Relaxed structures from a DFT study of C on Si's site next to Cl on C's site in SiC (P63mc); 4H polytype

They can include metastable forms, forms that only their symmetry keeps from distorting, and reference structures, such as a clean host or a free molecule. Many lattices were held, and may come from another functional. Learned potentials proposed many of the starting structures, and made any amorphous part.

A supercell with the defect (48 C, 1 Cl and 47 Si atoms, charge +3), relaxed in r2SCAN:
96
Lattice="9.2337 5.3311 0 -9.2337 5.3311 0 0 5.3311 10.0772" pbc="T T T"
Si 1.502 2.645 0.012
Si -4.591 2.715 0.03
Si -1.564 2.713 0.029
Si -6.203 5.285 0.008
Si -3.077 5.332 0.013
Si 0.047 5.285 0.008
Si 3.138 5.326 0.039
Si 9.175 5.325 0.04
Si 1.576 7.975 0.012
Si -4.894 7.815 0.107
Si -1.261 7.815 0.106
C 6.156 5.842 0.181
C 6.156 5.414 1.659
C -1.531 2.69 1.898
C 1.539 2.673 1.895
C -6.163 5.34 1.892
C -3.078 5.339 1.89
C 0.007 5.34 1.892
C 3.068 5.341 1.899
C -4.619 8.003 1.9
C -1.536 8.002 1.899
C 1.54 8.004 1.896
C 4.61 8.022 1.898
C 0.01 10.671 1.9
Si 0.007 1.787 2.525
Si 1.535 4.446 2.54
Si -4.626 4.463 2.527
Si -1.528 4.464 2.526
Si 4.614 4.485 2.47
Si -3.077 7.102 2.523
Si 3.073 7.118 2.525
Si 6.157 7.173 2.511
Si -1.535 9.815 2.469
Si 1.545 9.776 2.54
Si -6.182 7.104 2.559
Si 0.028 7.104 2.559
C -1.535 4.448 4.412
C 1.532 4.445 4.431
C -6.152 7.113 4.434
C -3.077 7.119 4.402
C -0.001 7.112 4.434
C 3.065 7.104 4.406
C 6.157 7.102 4.39
C -4.6 9.785 4.376
C -1.554 9.785 4.375
C 1.548 9.777 4.431
C 4.616 9.779 4.413
C 0.015 12.435 4.406
Si -3.077 5.35 4.99
Si 3.078 5.33 5.026
Si -7.694 8.001 5.046
Si -4.611 8.006 5.032
Si -1.544 8.006 5.031
Si 1.54 8.001 5.046
Si 4.594 7.988 4.984
Si 7.719 7.988 4.983
Si -3.077 10.664 5.025
Si 0.002 10.661 5.026
Si -0.008 5.338 5.059
Si 3.087 10.67 5.059
C -4.606 7.992 6.935
C -1.55 7.992 6.935
C 1.542 7.99 6.932
C 4.598 7.978 6.892
C -6.162 10.651 6.921
C -3.078 10.665 6.922
C 0.006 10.651 6.92
C 6.155 10.658 6.895
C -1.52 13.308 6.891
C 1.536 13.321 6.932
C -0.028 5.337 6.971
C 3.105 10.668 6.971
Si 6.156 8.864 7.194
Si -6.155 8.874 7.545
Si -0.002 8.874 7.545
Si 3.069 8.885 7.547
Si -4.629 11.531 7.533
Si -1.528 11.53 7.533
Si 0.007 14.215 7.547
Si -1.588 6.223 7.581
Si 1.529 6.215 7.558
Si -3.079 8.896 7.554
Si 1.547 11.546 7.558
Si 4.663 11.554 7.581
Cl 6.157 8.836 9.424
C -6.146 8.851 9.446
C -0.011 8.851 9.445
C -4.65 11.511 9.443
C -1.506 11.51 9.442
C 1.49 6.202 9.457
C -3.078 8.913 9.452
C 3.065 8.881 9.452
C 1.587 11.533 9.457
C 0.013 14.211 9.452
C -1.762 6.177 9.566
C 4.837 11.508 9.565

A supercell with the defect (48 C, 1 Cl and 47 Si atoms, charge +3), relaxed in HSE06:
96
Lattice="9.2337 5.3311 0 -9.2337 5.3311 0 0 5.3311 10.0772" pbc="T T T"
Si 1.503 2.645 0.011
Si -4.59 2.715 0.03
Si -1.565 2.713 0.03
Si -6.203 5.283 0.008
Si -3.077 5.333 0.013
Si 0.047 5.284 0.007
Si 3.139 5.327 0.039
Si 9.174 5.326 0.039
Si 1.575 7.975 0.011
Si -4.896 7.814 0.108
Si -1.259 7.813 0.107
C 6.156 5.843 0.181
C 6.156 5.415 1.653
C -1.531 2.691 1.898
C 1.539 2.673 1.895
C -6.162 5.341 1.892
C -3.078 5.34 1.891
C 0.007 5.341 1.892
C 3.068 5.341 1.899
C -4.619 8.004 1.9
C -1.536 8.003 1.9
C 1.539 8.005 1.895
C 4.61 8.022 1.899
C 0.01 10.672 1.899
Si 0.007 1.787 2.524
Si 1.535 4.446 2.539
Si -4.626 4.464 2.527
Si -1.528 4.464 2.527
Si 4.615 4.486 2.469
Si -3.077 7.103 2.523
Si 3.072 7.118 2.525
Si 6.157 7.173 2.511
Si -1.536 9.816 2.467
Si 1.545 9.777 2.54
Si -6.182 7.105 2.56
Si 0.028 7.104 2.56
C -1.536 4.448 4.413
C 1.532 4.445 4.431
C -6.152 7.112 4.435
C -3.077 7.12 4.402
C -0.002 7.112 4.435
C 3.065 7.104 4.406
C 6.157 7.102 4.389
C -4.599 9.786 4.375
C -1.554 9.786 4.375
C 1.549 9.777 4.431
C 4.616 9.779 4.413
C 0.015 12.434 4.405
Si -3.077 5.35 4.989
Si 3.078 5.33 5.025
Si -7.694 8.001 5.046
Si -4.611 8.006 5.031
Si -1.544 8.006 5.031
Si 1.54 8 5.046
Si 4.594 7.988 4.982
Si 7.719 7.988 4.982
Si -3.077 10.664 5.026
Si 0.002 10.661 5.025
Si -0.008 5.338 5.06
Si 3.087 10.67 5.06
C -4.606 7.992 6.936
C -1.55 7.992 6.936
C 1.542 7.99 6.933
C 4.598 7.978 6.892
C -6.162 10.651 6.921
C -3.078 10.666 6.922
C 0.006 10.651 6.92
C 6.155 10.658 6.895
C -1.52 13.308 6.891
C 1.536 13.321 6.932
C -0.029 5.337 6.973
C 3.106 10.669 6.972
Si 6.156 8.863 7.19
Si -6.155 8.874 7.545
Si -0.002 8.873 7.545
Si 3.069 8.885 7.547
Si -4.629 11.531 7.533
Si -1.528 11.53 7.533
Si 0.007 14.215 7.547
Si -1.589 6.223 7.583
Si 1.529 6.214 7.558
Si -3.079 8.896 7.554
Si 1.547 11.545 7.558
Si 4.664 11.555 7.584
C -6.146 8.849 9.446
Cl 6.157 8.835 9.424
C -0.011 8.85 9.445
C -4.65 11.511 9.443
C -1.506 11.509 9.442
C 1.489 6.201 9.457
C -3.078 8.913 9.453
C 3.065 8.882 9.452
C 1.587 11.532 9.457
C 0.013 14.212 9.452
C -1.767 6.174 9.568
C 4.843 11.506 9.568

A supercell with the defect (48 C, 1 Cl and 47 Si atoms, charge +3), relaxed in PBEsol:
96
Lattice="9.2337 5.3311 0 -9.2337 5.3311 0 0 5.3311 10.0772" pbc="T T T"
Si 1.506 2.645 0.011
Si -4.592 2.711 0.029
Si -1.564 2.709 0.028
Si -6.203 5.283 0.008
Si -3.077 5.331 0.012
Si 0.047 5.283 0.007
Si 3.141 5.33 0.036
Si 9.172 5.329 0.037
Si 1.572 7.976 0.011
Si -4.894 7.814 0.108
Si -1.26 7.813 0.107
C 6.156 5.84 0.181
C 6.156 5.412 1.65
C -1.53 2.688 1.898
C 1.54 2.675 1.895
C -6.161 5.342 1.892
C -3.078 5.337 1.891
C 0.006 5.342 1.892
C 3.067 5.341 1.899
C -4.616 8.005 1.904
C -1.539 8.004 1.903
C 1.538 8.006 1.895
C 4.609 8.02 1.898
C 0.011 10.671 1.9
Si 0.008 1.787 2.524
Si 1.535 4.447 2.54
Si -4.626 4.463 2.527
Si -1.527 4.464 2.527
Si 4.619 4.489 2.469
Si -3.077 7.102 2.524
Si 3.072 7.118 2.525
Si 6.157 7.169 2.511
Si -1.54 9.818 2.467
Si 1.545 9.778 2.54
Si -6.18 7.106 2.56
Si 0.026 7.106 2.559
C -1.535 4.447 4.414
C 1.531 4.446 4.431
C -6.152 7.113 4.435
C -3.077 7.12 4.404
C -0.002 7.112 4.435
C 3.064 7.103 4.406
C 6.157 7.101 4.391
C -4.599 9.786 4.375
C -1.554 9.786 4.374
C 1.55 9.777 4.431
C 4.616 9.779 4.414
C 0.016 12.434 4.405
Si -3.077 5.35 4.992
Si 3.078 5.329 5.025
Si -7.694 8.001 5.046
Si -4.611 8.007 5.032
Si -1.544 8.007 5.032
Si 1.54 8.001 5.046
Si 4.595 7.988 4.984
Si 7.718 7.987 4.983
Si -3.077 10.664 5.028
Si 0.001 10.66 5.024
Si -0.008 5.339 5.062
Si 3.088 10.671 5.062
C -4.607 7.992 6.935
C -1.55 7.992 6.935
C 1.542 7.989 6.932
C 4.595 7.976 6.893
C 0.006 10.65 6.919
C -6.163 10.65 6.92
C -3.078 10.665 6.922
C 6.155 10.661 6.897
C -1.517 13.306 6.892
C 1.535 13.321 6.931
C -0.029 5.338 6.973
C 3.105 10.67 6.973
Si 6.156 8.863 7.191
Si -6.156 8.874 7.544
Si -0.002 8.873 7.544
Si 3.069 8.885 7.546
Si -4.629 11.53 7.533
Si -1.528 11.529 7.533
Si 0.007 14.216 7.546
Si -1.588 6.224 7.587
Si 1.531 6.215 7.557
Si -3.079 8.896 7.553
Si 1.545 11.546 7.557
Si 4.663 11.556 7.588
C -6.147 8.848 9.444
C -0.011 8.849 9.444
Cl 6.157 8.846 9.428
C 3.065 8.886 9.45
C -4.649 11.507 9.44
C -1.507 11.506 9.439
C 0.013 14.216 9.449
C 1.491 6.202 9.456
C -3.078 8.91 9.451
C 1.586 11.532 9.456
C -1.769 6.171 9.568
C 4.845 11.502 9.567

A supercell with the defect (48 C, 1 Cl and 47 Si atoms, charge +3), relaxed in RPBE:
96
Lattice="9.2337 5.3311 0 -9.2337 5.3311 0 0 5.3311 10.0772" pbc="T T T"
Si 1.506 2.645 0.011
Si -4.592 2.712 0.028
Si -1.563 2.71 0.028
Si -6.203 5.284 0.007
Si -3.077 5.331 0.012
Si 0.047 5.284 0.007
Si 3.14 5.33 0.036
Si 9.173 5.33 0.037
Si 1.572 7.976 0.011
Si -4.897 7.813 0.109
Si -1.257 7.812 0.108
C 6.156 5.84 0.181
C 6.156 5.411 1.656
C -1.53 2.689 1.898
C 1.54 2.675 1.895
C -6.161 5.341 1.892
C -3.078 5.338 1.891
C 0.006 5.342 1.892
C 3.067 5.342 1.899
C -4.616 8.005 1.905
C -1.539 8.004 1.904
C 1.538 8.006 1.895
C 4.609 8.02 1.899
C 0.011 10.672 1.899
Si 0.008 1.787 2.524
Si 1.535 4.447 2.54
Si -4.626 4.463 2.527
Si -1.528 4.464 2.527
Si 4.618 4.488 2.471
Si -3.077 7.102 2.525
Si 3.072 7.118 2.525
Si 6.157 7.17 2.512
Si -1.539 9.818 2.469
Si 1.545 9.778 2.54
Si -6.18 7.106 2.56
Si 0.027 7.106 2.559
C -1.535 4.448 4.414
C 1.531 4.446 4.431
C -6.152 7.113 4.435
C -3.077 7.12 4.404
C -0.002 7.112 4.435
C 3.064 7.103 4.406
C 6.157 7.101 4.391
C -4.599 9.786 4.376
C -1.554 9.786 4.375
C 1.549 9.777 4.431
C 4.615 9.779 4.414
C 0.016 12.434 4.405
Si -3.077 5.35 4.992
Si 3.078 5.329 5.025
Si -7.694 8.001 5.045
Si -4.611 8.007 5.033
Si -1.544 8.007 5.032
Si 1.54 8.001 5.046
Si 4.595 7.988 4.984
Si 7.718 7.988 4.983
Si -3.077 10.664 5.028
Si 0.001 10.66 5.024
Si -0.008 5.339 5.061
Si 3.087 10.67 5.062
C -4.607 7.992 6.935
C -1.55 7.992 6.936
C 1.542 7.99 6.932
C 4.594 7.976 6.893
C 0.007 10.65 6.919
C -6.163 10.65 6.92
C -3.078 10.665 6.922
C 6.155 10.662 6.897
C -1.516 13.305 6.892
C 1.535 13.321 6.931
C -0.029 5.338 6.973
C 3.105 10.67 6.972
Si 6.156 8.863 7.188
Si -6.156 8.874 7.544
Si -0.002 8.873 7.544
Si 3.069 8.885 7.546
Si -4.629 11.53 7.533
Si -1.528 11.529 7.533
Si 0.008 14.216 7.546
Si -1.587 6.224 7.586
Si 1.531 6.215 7.558
Si -3.079 8.896 7.554
Si 1.545 11.546 7.557
Si 4.662 11.556 7.587
C -6.147 8.849 9.444
C -0.01 8.85 9.443
Cl 6.157 8.84 9.426
C 3.065 8.886 9.449
C -4.649 11.507 9.44
C -1.507 11.506 9.439
C 0.013 14.216 9.449
C 1.491 6.202 9.455
C -3.078 8.911 9.451
C 1.586 11.533 9.455
C -1.763 6.173 9.565
C 4.839 11.504 9.565
